Relaxed structures from a DFT study of the aqueous equilibrium [Ru(OH)4(H2O)2] + NH3 ⇌ [Ru(NH3)(OH)4(H2O)] + H2O

They can include metastable forms and fragments. Learned potentials proposed many of the starting structures.

A dissolved species (9 H, 1 N, 5 O and 1 Ru atoms, triplet), relaxed in B3LYP-D4 in a continuum of water:
16
pbc="F F F"
Ru 0.155 0.218 -0.184
N 0.164 -0.468 1.842
H -0.773 -0.53 2.251
H 0.584 -1.4 1.909
H 0.715 0.153 2.441
O -0.932 1.734 0.389
O 1.006 -1.5 -0.586
O 1.798 1.166 0.192
O 0.33 0.8 -2.059
O -1.771 -0.716 -0.541
H -0.403 0.47 -2.602
H 2.093 1.594 -0.629
H 1.268 -1.542 -1.519
H -0.378 2.49 0.641
H -1.911 -1.553 -0.068
H -1.944 -0.916 -1.477

A dissolved species (9 H, 1 N, 5 O and 1 Ru atoms, triplet), relaxed in B3LYP-D4 in a continuum of water:
16
pbc="F F F"
Ru 0.243 -0.019 0.088
N -1.526 1.026 -0.154
H -2.347 0.473 0.112
H -1.65 1.304 -1.133
H -1.541 1.881 0.412
O 1.318 1.641 0.241
O -0.664 -1.787 -0.043
O 2.064 -1.1 0.37
O 0.521 0 -1.844
O -0.044 0.005 2.017
H 2.064 -1.976 -0.053
H -0.574 -0.763 2.287
H 0.792 2.449 0.138
H 2.848 -0.636 0.026
H -1.616 -1.714 -0.214
H 0.112 -0.782 -2.249

A dissolved species (9 H, 1 N, 5 O and 1 Ru atoms, triplet), relaxed in B3LYP-D4 in a continuum of water:
16
pbc="F F F"
Ru -0.06 0.106 -0.047
N -0.059 -1.329 -1.53
H -0.934 -1.31 -2.063
H 0.707 -1.175 -2.194
H 0.049 -2.272 -1.143
O -0.248 1.485 -1.464
O 1.881 0.261 -0.176
O 0.131 -1.378 1.271
O -2.003 -0.014 0.078
O -0.086 1.585 1.5
H -0.284 2.377 -1.084
H 2.309 -0.371 0.424
H 0.165 -1.039 2.18
H -2.256 -0.699 0.718
H 0.405 1.329 2.3
H 0.284 2.444 1.229

A dissolved species (7 H, 1 N, 4 O and 1 Ru atoms, singlet), relaxed in B3LYP-D4 in a continuum of water:
13
pbc="F F F"
Ru -0.189 -0.01 -0.036
N 1.83 -0.557 0.372
H 1.913 -1.13 1.218
H 2.249 -1.099 -0.391
H 2.429 0.263 0.512
O 0.306 1.777 0.101
O -2.153 0.401 -0.427
O -0.765 -0.93 1.463
O -0.124 -0.87 -1.673
H -0.452 2.376 -0.038
H -2.313 1.352 -0.528
H -1.736 -0.821 1.524
H -0.998 -0.751 -2.098

A dissolved species (9 H, 1 N, 5 O and 1 Ru atoms, singlet), relaxed in B3LYP-D4 in a continuum of water:
16
pbc="F F F"
Ru 0.113 -0.365 -0.216
N 0.969 0.003 1.698
H 1.597 -0.752 1.99
H 0.259 0.092 2.431
H 1.521 0.865 1.716
O -0.66 -0.805 -2.065
O 1.065 -1.956 -0.336
O 1.278 0.918 -0.998
O -1.528 -0.88 0.596
O -1.06 1.607 -0.047
H -1.259 -0.095 -2.336
H 0.861 -2.388 -1.187
H 1.106 0.948 -1.957
H -2.15 -1.143 -0.107
H -1.648 1.588 0.725
H -0.464 2.361 0.09

A dissolved species (9 H, 1 N, 5 O and 1 Ru atoms, singlet), relaxed in B3LYP-D4 in a continuum of water:
16
pbc="F F F"
Ru 0.191 -0.315 -0.157
N 1.01 -0.04 1.788
H 1.746 -0.72 1.998
H 0.302 -0.137 2.521
H 1.428 0.889 1.902
O -0.534 -0.651 -2.048
O 1.3 -1.782 -0.423
O 1.21 1.146 -0.822
O -1.385 -1.076 0.587
O -1.14 1.515 0.277
H -1.264 -0.04 -2.221
H 1.132 -2.155 -1.309
H 1.043 1.222 -1.78
H -1.966 -1.358 -0.143
H -0.99 2.217 -0.377
H -2.082 1.285 0.206

A dissolved species with 12 outer waters (33 H, 1 N, 17 O and 1 Ru atoms, triplet), relaxed in B3LYP-D4 in a continuum of water:
52
pbc="F F F"
Ru 0.65 -0.505 0.131
N 0.553 -0.558 2.247
H -0.407 -0.595 2.617
H 1.042 -1.386 2.596
H 1.018 0.258 2.658
O -0.238 1.237 0.181
O 1.354 -2.331 0.215
O 2.424 0.292 0.297
O 0.865 -0.51 -1.869
O -1.28 -1.274 0.005
H 0.145 -1.019 -2.276
H 2.639 0.845 -0.481
H 2.07 -2.474 -0.433
H 0.356 2.015 0.321
H -1.586 -2.009 0.617
H -1.704 -1.329 -0.892
O -2.557 1.475 1.587
H -1.692 1.399 1.109
H -3.223 1.463 0.864
O -2.323 -0.658 3.224
H -2.512 0.13 2.647
H -2.593 -0.409 4.12
O 0.819 1.732 -3.271
H 1.025 1.523 -4.194
H 0.846 0.856 -2.782
O 1.408 3.452 0.537
H 1.978 3.228 -0.233
H 1.891 3.07 1.303
O 0.546 -3.967 2.157
H 0.662 -4.897 1.91
H 0.919 -3.439 1.399
O 2.656 1.832 2.446
H 2.686 1.22 1.657
H 3.576 1.943 2.728
O 3.076 -2.046 -2.146
H 2.908 -2.711 -2.83
H 2.285 -1.445 -2.171
O -2.011 -3.014 1.822
H -2.154 -2.289 2.471
H -1.132 -3.409 2.041
O -4.206 1.546 -0.711
H -4.581 0.679 -0.927
H -3.434 1.638 -1.309
O -2.213 -1.003 -2.476
H -2.127 -0.018 -2.401
H -3.151 -1.172 -2.652
O 2.861 2.449 -1.608
H 2.202 2.297 -2.329
H 3.638 2.842 -2.03
O -1.731 1.658 -2.013
H -1.052 1.869 -2.684
H -1.193 1.52 -1.185

A dissolved species with 12 outer waters (31 H, 1 N, 16 O and 1 Ru atoms, singlet), relaxed in B3LYP-D4 in a continuum of water:
49
pbc="F F F"
Ru 0.734 -0.372 -1.657
N 2.796 -0.822 -1.648
H 3.209 -0.69 -0.72
H 2.983 -1.798 -1.922
H 3.316 -0.216 -2.288
O 1.173 1.421 -1.847
O -1.306 0.061 -1.663
O 0.584 -1.158 0.032
O 0.529 -1.448 -3.146
H 0.373 2.01 -1.83
H -1.459 1.015 -1.762
H -0.352 -1.149 0.359
H -0.419 -1.523 -3.398
O -2.347 -1.805 -3.106
H -2.082 -0.978 -2.588
H -3.017 -1.525 -3.746
O -2.539 2.311 4.155
H -2.082 1.599 3.636
H -2.405 2.076 5.086
O -1.054 4.428 3.204
H -0.369 4.667 3.847
H -1.585 3.718 3.644
O -0.233 2.786 1.145
H 0.746 2.707 1.046
H -0.409 3.455 1.849
O 2.418 2.257 0.574
H 2.14 1.992 -0.327
H 2.503 1.402 1.057
O 1.584 -3.737 0.221
H 2.147 -3.774 1.008
H 1.245 -2.813 0.196
O -2.14 -1.004 0.561
H -2.484 -1.869 0.245
H -1.957 -0.499 -0.291
O -1.111 0.598 2.598
H -1.548 -0.024 1.976
H -0.754 1.316 2.023
O 3.05 -3.791 -2.116
H 3.93 -4.148 -1.929
H 2.564 -3.852 -1.257
O -1.071 2.953 -1.419
H -1.095 3.859 -1.761
H -0.841 3.025 -0.456
O -2.947 -3.3 -0.854
H -2.823 -2.831 -1.715
H -3.891 -3.514 -0.818
O 2.468 -0.233 1.836
H 2.053 -0.163 2.708
H 1.773 -0.621 1.257
